Relaxed structures: I4/mcm Ta2Si(101) on R-3m Bi2Te3(0001)

5 cells of Ta2Si(101) on 7 of Bi2Te3(0001), with [10-1] along [10-10]; the film is strained by +0.0% and −4.3% in the plane and +1.4% along its normal. The learned potential PET-MAD placed the film on the substrate, for up to three pairs of terminations. DFT then relaxed up to 6 Å on each side of the interface, with the rest of the substrate held and the rest of the film rigid, and the same atoms of each slab alone.

The interface (42 Bi, 30 Si, 60 Ta and 63 Te atoms), relaxed in r2SCAN+rVV10:
195
Lattice="0 7.6092 0 -15.3761 -3.8046 0 0 0 56" pbc="T T F"
Te -15.369 -3.8 7.375
Te -13.172 0.005 7.375
Te -8.779 0.005 7.375
Te -4.386 0.005 7.375
Te -10.976 3.81 7.375
Te -6.583 3.81 7.375
Te -2.189 3.81 7.375
Bi -13.173 -2.531 9.082
Bi -15.369 1.273 9.082
Bi -10.976 1.273 9.082
Bi -6.583 1.273 9.082
Bi -2.19 1.273 9.082
Bi -8.78 5.078 9.082
Bi -4.386 5.078 9.082
Te -15.373 -1.264 11.146
Te -10.979 -1.264 11.146
Te -6.586 -1.264 11.146
Te -13.176 2.54 11.146
Te -8.783 2.54 11.146
Te -4.39 2.54 11.146
Te -2.193 6.345 11.146
Bi -13.179 0 13.182
Bi -8.786 0 13.182
Bi -4.393 0 13.182
Bi 0 0 13.182
Bi -10.983 3.805 13.182
Bi -6.59 3.805 13.182
Bi -2.197 3.805 13.182
Te -13.179 -2.536 14.901
Te -10.983 1.268 14.901
Te -6.59 1.268 14.901
Te -2.197 1.268 14.901
Te -8.786 5.073 14.901
Te -4.393 5.073 14.901
Te 0 5.073 14.901
Te -10.983 -1.268 17.914
Te -6.59 -1.268 17.914
Te -13.179 2.536 17.914
Te -8.786 2.536 17.914
Te -4.393 2.536 17.914
Te 0 2.536 17.914
Te -2.197 6.341 17.914
Bi -13.18 0 19.633
Bi -8.786 0 19.633
Bi -4.393 0 19.633
Bi 0 0 19.633
Bi -10.983 3.805 19.633
Bi -6.59 3.805 19.633
Bi -2.197 3.805 19.633
Te -13.179 -2.536 21.671
Te -10.983 1.268 21.671
Te -6.59 1.268 21.671
Te -2.197 1.268 21.671
Te -8.786 5.073 21.671
Te -4.393 5.073 21.671
Te 0 5.073 21.671
Bi -10.983 -1.268 23.71
Bi -6.59 -1.268 23.71
Bi -13.179 2.536 23.71
Bi -8.786 2.536 23.71
Bi -4.393 2.536 23.71
Bi 0 2.536 23.71
Bi -2.197 6.341 23.71
Te -13.179 0 25.428
Te -8.786 0 25.428
Te -4.393 0 25.428
Te 0 0 25.428
Te -10.983 3.805 25.428
Te -6.59 3.805 25.428
Te -2.197 3.805 25.428
Te -13.179 -2.536 28.441
Te -10.983 1.268 28.441
Te -6.59 1.268 28.441
Te -2.197 1.268 28.441
Te -8.786 5.073 28.441
Te -4.393 5.073 28.441
Te 0 5.073 28.441
Bi -10.983 -1.268 30.16
Bi -6.59 -1.268 30.16
Bi -13.179 2.536 30.16
Bi -8.786 2.536 30.16
Bi -4.393 2.536 30.16
Bi 0 2.536 30.16
Bi -2.197 6.341 30.16
Te -2.227 3.813 32.013
Te -15.37 3.674 32.061
Te -13.25 0.037 32.23
Te -4.39 0.01 32.177
Te -6.462 3.804 32.233
Te -8.77 0.097 32.349
Te -10.987 3.814 32.32
Bi -6.417 1.359 33.961
Bi -14.151 -2.092 34.064
Bi -8.623 5.094 34.058
Bi -11.187 1.442 34.272
Bi -1.729 2.441 34.511
Bi -0.977 5.269 35.285
Te -8.82 2.551 35.707
Bi -3.827 6.114 35.938
Te -10.518 -1.308 36.054
Te -7.213 -0.775 36.378
Te -12.828 3.162 36.385
Te -4.806 3.227 36.421
Te -13.832 -0.341 36.692
Te -1.049 0.452 37.225
Ta -15.019 1.841 38.151
Ta -12.038 -2.051 38.258
Ta -5.775 5.516 38.324
Ta -8.937 1.768 38.391
Ta -3.054 1.962 38.373
Si -1.891 4.258 38.439
Si -11.131 0.446 38.559
Si -5.058 0.383 38.567
Si -8.018 4.178 38.55
Si -14.13 -3.388 38.727
Ta -9.047 -1.072 38.715
Ta -15.237 -1.106 38.921
Ta -2.926 6.558 38.885
Ta -5.915 2.737 38.986
Ta -12.042 2.728 39.052
Ta -13.141 0.342 40.238
Ta -7.043 0.339 40.25
Ta -10.04 4.188 40.22
Ta -3.903 4.185 40.241
Ta -0.87 0.339 40.255
Si -11.022 -1.098 40.514
Si -4.895 -1.091 40.572
Si -14.137 2.677 40.569
Si -7.964 2.712 40.591
Si -1.836 2.691 40.559
Ta -10.052 1.21 40.944
Ta -3.914 1.206 40.935
Ta -6.977 5.041 40.9
Ta -0.824 4.995 40.857
Ta -13.114 -2.588 40.965
Ta -15.165 -1.167 42.207
Ta -9.003 -1.167 42.201
Ta -12.084 2.633 42.221
Ta -5.928 2.64 42.212
Ta -2.83 6.429 42.205
Si -11.073 -2.65 42.544
Si -14.175 1.152 42.537
Si -1.862 1.15 42.55
Si -4.935 4.962 42.541
Si -8.008 1.151 42.554
Ta -12.097 -0.338 42.87
Ta -5.935 -0.337 42.881
Ta -15.156 3.47 42.878
Ta -9.006 3.462 42.889
Ta -2.86 3.464 42.874
Ta -13.156 -2.71 44.164
Ta -10.081 1.095 44.164
Ta -3.93 1.095 44.164
Ta -7.005 4.899 44.164
Ta -0.855 4.899 44.164
Si -14.129 -0.374 44.523
Si -7.979 -0.374 44.523
Si -1.828 -0.374 44.523
Si -11.054 3.43 44.523
Si -4.904 3.43 44.523
Ta -10.088 -1.833 44.883
Ta -13.164 1.971 44.883
Ta -7.013 1.971 44.883
Ta -0.863 1.971 44.883
Ta -3.938 5.776 44.883
Ta -12.074 -0.404 46.156
Ta -5.923 -0.404 46.156
Ta -15.149 3.401 46.156
Ta -8.998 3.401 46.156
Ta -2.848 3.401 46.156
Si -14.164 -1.909 46.453
Si -8.013 -1.909 46.453
Si -11.089 1.895 46.453
Si -4.938 1.895 46.453
Si -1.863 5.7 46.453
Ta -15.127 0.453 46.838
Ta -8.977 0.453 46.838
Ta -2.826 0.453 46.838
Ta -12.052 4.258 46.838
Ta -5.902 4.258 46.838
Ta -10.059 -1.879 48.016
Ta -13.134 1.925 48.016
Ta -6.983 1.925 48.016
Ta -0.833 1.925 48.016
Ta -3.908 5.73 48.016
Ta -13.125 -0.941 48.58
Ta -6.974 -0.941 48.58
Ta -10.049 2.863 48.58
Ta -3.899 2.863 48.58
Ta -0.824 6.668 48.58
Si -14.084 -3.353 48.674
Si -11.009 0.452 48.674
Si -4.858 0.452 48.674
Si -7.933 4.256 48.674
Si -1.783 4.256 48.674

The strained slab of I4/mcm Ta2Si(101) alone (30 Si and 60 Ta atoms), relaxed in r2SCAN+rVV10:
90
Lattice="0 7.6092 0 -15.3761 -3.8046 0 0 0 24" pbc="T T F"
Si -14.173 -3.35 6.86
Ta -12.014 -1.983 6.93
Si -11.098 0.455 6.86
Si -4.947 0.455 6.861
Ta -15.089 1.821 6.93
Ta -8.939 1.822 6.931
Ta -2.789 1.822 6.931
Si -8.022 4.26 6.86
Si -1.872 4.26 6.86
Ta -5.863 5.626 6.93
Ta -15.16 -1.038 7.457
Ta -9.009 -1.038 7.457
Ta -12.085 2.767 7.457
Ta -5.934 2.767 7.457
Ta -2.859 6.571 7.457
Ta -13.131 0.409 8.662
Ta -6.981 0.409 8.662
Ta -0.83 0.409 8.662
Ta -10.056 4.213 8.662
Ta -3.905 4.213 8.662
Si -11.018 -1.043 9.07
Si -4.868 -1.043 9.07
Si -14.094 2.761 9.07
Si -7.943 2.761 9.07
Si -1.793 2.761 9.07
Ta -13.122 -2.534 9.334
Ta -10.047 1.271 9.334
Ta -3.896 1.271 9.334
Ta -6.972 5.075 9.334
Ta -0.821 5.075 9.334
Ta -15.124 -1.129 10.692
Ta -8.973 -1.129 10.692
Ta -12.048 2.676 10.692
Ta -5.898 2.676 10.692
Ta -2.823 6.48 10.692
Si -11.086 -2.598 10.991
Si -14.161 1.206 10.991
Si -8.011 1.206 10.991
Si -1.861 1.206 10.991
Si -4.936 5.011 10.991
Ta -12.085 -0.283 11.348
Ta -5.934 -0.283 11.348
Ta -15.16 3.522 11.348
Ta -9.01 3.522 11.348
Ta -2.859 3.522 11.348
Ta -13.152 -2.641 12.627
Ta -10.077 1.163 12.627
Ta -3.927 1.163 12.627
Ta -7.002 4.968 12.627
Ta -0.851 4.968 12.627
Si -14.126 -0.306 12.986
Si -7.975 -0.306 12.986
Si -1.825 -0.306 12.986
Si -11.05 3.499 12.986
Si -4.9 3.499 12.986
Ta -10.085 -1.765 13.346
Ta -13.16 2.04 13.346
Ta -7.01 2.04 13.346
Ta -0.859 2.04 13.346
Ta -3.934 5.844 13.346
Ta -12.07 -0.336 14.619
Ta -5.92 -0.336 14.619
Ta -15.146 3.469 14.619
Ta -8.995 3.469 14.619
Ta -2.845 3.469 14.619
Si -14.16 -1.841 14.915
Si -8.01 -1.841 14.915
Si -11.085 1.964 14.915
Si -4.935 1.964 14.915
Si -1.859 5.768 14.915
Ta -15.124 0.522 15.301
Ta -8.973 0.522 15.301
Ta -2.823 0.522 15.301
Ta -12.049 4.327 15.301
Ta -5.898 4.327 15.301
Ta -10.055 -1.811 16.479
Ta -13.13 1.994 16.479
Ta -6.98 1.994 16.479
Ta -0.829 1.994 16.479
Ta -3.905 5.798 16.479
Ta -13.121 -0.873 17.043
Ta -6.971 -0.873 17.043
Ta -10.046 2.932 17.043
Ta -3.896 2.932 17.043
Ta -0.82 6.736 17.043
Si -14.08 -3.285 17.137
Si -11.005 0.52 17.137
Si -4.855 0.52 17.137
Si -7.93 4.325 17.137
Si -1.779 4.325 17.137
